Relaxed structures: I4/mmm In(001) on Pmc21 AlGaN2(100) [wurtzite (11-20)]

5 cells of In(001) on 2 of AlGaN2(100), with [2-10] along [01-1]; the film is strained by +3.9% and −2.7% in the plane and −1.0% along its normal. The learned potential PET-MAD placed the film on the substrate, for up to three pairs of terminations. DFT then relaxed up to 6 Å on each side of the interface, with the rest of the substrate held and the rest of the film rigid, and the same atoms of each slab alone.

The interface (Al24Ga24In25N48), relaxed in r2SCAN+rVV10:
121
Lattice="5.0877 5.4351 0 -5.0877 5.4351 0 0 0 43.2" pbc="T T F"
N 0.689 3.591 7.143
N -1.853 7.279 7.143
N 3.234 7.279 7.143
N 0.689 9.027 7.143
Al -0.094 1.993 7.355
Al -2.639 3.441 7.358
Al 2.449 3.441 7.358
Al -0.094 7.428 7.355
N 0.597 0.937 8.711
N -1.947 4.497 8.713
Ga 0.01 4.534 8.661
N 3.14 4.497 8.713
Ga -2.534 6.335 8.659
Ga 2.554 6.335 8.659
N 0.597 6.372 8.711
Ga 0.01 9.969 8.661
Al 0.003 1.819 10.302
Al -2.542 3.615 10.303
N 0.65 3.593 10.277
Al 2.545 3.615 10.303
N -1.893 7.277 10.277
Al 0.003 7.254 10.302
N 3.195 7.277 10.277
N 0.65 9.028 10.277
N 0.588 0.94 11.855
N -1.956 4.494 11.855
Ga 0.003 4.521 11.851
N 3.132 4.494 11.855
Ga -2.541 6.348 11.851
Ga 2.547 6.348 11.851
N 0.588 6.375 11.855
Ga 0.004 9.956 11.851
Al 0 1.816 13.42
Al -2.544 3.619 13.42
N 0.655 3.581 13.42
Al 2.544 3.619 13.42
N -1.889 7.289 13.42
Al 0 7.251 13.42
N 3.199 7.289 13.42
N 0.655 9.017 13.42
N 0.58 0.944 14.991
N -1.963 4.491 14.991
Ga -0.002 4.52 14.991
N 3.124 4.491 14.991
Ga -2.546 6.35 14.991
N 0.58 6.379 14.991
Ga 2.542 6.35 14.991
Ga -0.002 9.955 14.991
Al 0 1.816 16.561
Al -2.544 3.619 16.561
N 0.655 3.581 16.561
Al 2.544 3.619 16.561
N -1.889 7.289 16.561
Al 0 7.251 16.561
N 3.199 7.289 16.561
N 0.655 9.017 16.561
N 0.58 0.944 18.132
N -1.963 4.491 18.132
Ga -0.002 4.52 18.132
N 3.124 4.491 18.132
Ga -2.546 6.35 18.132
N 0.58 6.379 18.132
Ga 2.542 6.35 18.132
Ga -0.002 9.955 18.132
Al 0 1.817 19.7
Al -2.545 3.619 19.702
N 0.652 3.584 19.7
Al 2.542 3.619 19.699
N -1.892 7.286 19.706
Al 0 7.253 19.7
N 3.197 7.287 19.708
N 0.653 9.02 19.702
N 0.585 0.937 21.261
N -1.957 4.495 21.264
Ga 0 4.523 21.276
N 3.131 4.5 21.255
Ga -2.547 6.345 21.277
N 0.588 6.376 21.258
Ga 2.543 6.35 21.281
Ga 0 9.953 21.281
Al 0.008 1.812 22.83
Al -2.541 3.631 22.844
N 0.668 3.57 22.829
Al 2.551 3.627 22.824
Al 0.012 7.239 22.834
N -1.872 7.306 22.846
N 0.667 9.003 22.845
N 3.209 7.305 22.867
N 3.194 4.542 24.313
N 0.611 6.295 24.335
N 0.621 0.916 24.352
Ga -0.007 4.465 24.444
N -1.934 4.556 24.35
Ga 2.533 6.333 24.406
Ga -2.545 6.376 24.404
Ga 0.03 9.94 24.449
In 0.117 2.188 26.131
In 0.049 7.353 26.218
In 2.576 3.786 26.302
In -2.87 4.006 26.324
In 2.78 6.551 27.412
In -2.397 6.54 27.8
In 0.226 5.453 29.035
In 0.108 2.083 29.228
In -1.238 9.48 29.208
In 1.915 8.745 29.337
In 1.915 3.131 31.582
In -1.138 4.218 31.582
In -4.19 5.306 31.582
In 2.933 6.392 31.582
In -0.12 7.479 31.582
In -0.122 2.037 33.903
In 0.896 5.298 33.903
In -2.157 6.385 33.903
In 1.913 8.559 33.903
In -1.139 9.646 33.903
In 1.913 3.126 36.247
In -1.139 4.213 36.247
In -4.192 5.3 36.247
In 2.931 6.387 36.247
In -0.122 7.474 36.247

The strained slab of I4/mmm In(001) alone (In25), relaxed in r2SCAN+rVV10:
25
Lattice="5.0877 5.4351 0 -5.0877 5.4351 0 0 0 22.4" pbc="T T F"
In 2.176 3.229 6.354
In -0.876 4.316 6.354
In -3.929 5.403 6.354
In 3.194 6.49 6.354
In 0.141 7.577 6.354
In 0.141 2.143 8.783
In -2.911 3.23 8.783
In 1.159 5.404 8.783
In -1.894 6.491 8.783
In -0.876 9.752 8.783
In 2.179 3.233 11.2
In -0.874 4.321 11.2
In -3.927 5.407 11.2
In 3.196 6.495 11.2
In 0.144 7.582 11.2
In 0.142 2.139 13.521
In -2.911 3.226 13.521
In 1.159 5.4 13.521
In -1.893 6.487 13.521
In -0.876 9.748 13.521
In 2.177 3.228 15.864
In -0.876 4.315 15.864
In -3.929 5.402 15.864
In 3.194 6.489 15.864
In 0.142 7.576 15.864

The interface (Al24Ga24In25N48), relaxed in r2SCAN+rVV10:
121
Lattice="5.0877 5.4351 0 -5.0877 5.4351 0 0 0 43.2" pbc="T T F"
N 0.616 0.947 7.157
N -1.93 4.485 7.157
N 3.158 4.485 7.157
N 0.616 6.382 7.157
Ga -0.12 4.695 7.337
Ga -2.664 6.171 7.337
Ga 2.424 6.171 7.337
Ga -0.12 10.13 7.337
Al 0.004 1.836 8.665
Al -2.543 3.597 8.663
N 0.656 3.588 8.69
Al 2.545 3.597 8.663
N -1.884 7.28 8.689
Al 0.004 7.271 8.665
N 3.203 7.28 8.689
N 0.656 9.024 8.69
N 0.579 0.952 10.267
N -1.966 4.481 10.266
Ga -0.004 4.528 10.29
N 3.122 4.481 10.266
Ga -2.547 6.341 10.29
Ga 2.541 6.341 10.29
N 0.579 6.388 10.267
Ga -0.004 9.963 10.29
Al -0.002 1.818 11.841
Al -2.546 3.617 11.841
N 0.649 3.585 11.84
Al 2.541 3.617 11.841
N -1.894 7.285 11.84
Al -0.002 7.253 11.841
N 3.194 7.285 11.84
N 0.649 9.02 11.84
N 0.58 0.944 13.409
N -1.963 4.491 13.409
Ga -0.002 4.52 13.409
N 3.124 4.491 13.409
Ga -2.546 6.35 13.409
N 0.58 6.379 13.409
Ga 2.542 6.35 13.409
Ga -0.002 9.955 13.409
Al 0 1.816 14.98
Al -2.544 3.619 14.98
N 0.655 3.581 14.98
Al 2.544 3.619 14.98
N -1.889 7.289 14.98
Al 0 7.251 14.98
N 3.199 7.289 14.98
N 0.655 9.017 14.98
N 0.58 0.944 16.55
N -1.963 4.491 16.55
Ga -0.002 4.52 16.55
N 3.124 4.491 16.55
Ga -2.546 6.35 16.55
N 0.58 6.379 16.55
Ga 2.542 6.35 16.55
Ga -0.002 9.955 16.55
Al 0 1.816 18.121
Al -2.544 3.619 18.121
N 0.655 3.581 18.121
Al 2.544 3.619 18.121
N -1.889 7.289 18.121
Al 0 7.251 18.121
N 3.199 7.289 18.121
N 0.655 9.017 18.121
N 0.581 0.941 19.697
N -1.963 4.498 19.689
Ga -0.005 4.521 19.682
N 3.127 4.499 19.687
Ga -2.548 6.353 19.69
N 0.582 6.377 19.692
Ga 2.542 6.354 19.691
Ga -0.003 9.956 19.689
N 0.651 3.582 21.245
Al -0.002 1.815 21.266
Al -2.55 3.626 21.256
Al 2.541 3.627 21.252
N -1.897 7.293 21.26
Al -0.006 7.257 21.254
N 3.196 7.295 21.261
N 0.648 9.023 21.262
N -1.965 4.516 22.825
Ga -0.012 4.521 22.807
N 3.133 4.522 22.817
Ga -2.552 6.37 22.846
N 0.586 6.364 22.825
Ga 2.542 6.372 22.841
Ga -0.005 9.951 22.848
N 0.578 0.931 22.863
N 0.679 3.554 24.306
Al 2.527 3.62 24.349
Al -0.029 7.268 24.338
Al -0.043 1.867 24.373
Al -2.576 3.626 24.373
N -1.87 7.335 24.379
N 3.195 7.332 24.396
N 0.666 8.972 24.372
In 0.071 4.485 26.242
In 2.664 6.04 26.202
In -2.391 6.054 26.206
In -0.082 9.632 26.415
In 0.261 1.748 27.426
In 0.208 7.079 27.951
In 2.648 2.848 29.137
In -3.868 4.801 29.225
In -0.735 4.221 29.272
In 2.979 6.35 29.277
In 0.154 1.86 31.596
In 1.171 5.121 31.596
In -1.882 6.208 31.596
In 2.189 8.382 31.596
In -0.864 9.469 31.596
In 2.187 2.939 33.917
In -0.866 4.026 33.917
In -3.918 5.113 33.917
In 3.204 6.2 33.917
In 0.152 7.287 33.917
In 0.152 1.855 36.26
In 1.169 5.116 36.26
In -1.883 6.203 36.26
In 2.187 8.377 36.26
In -0.866 9.464 36.26
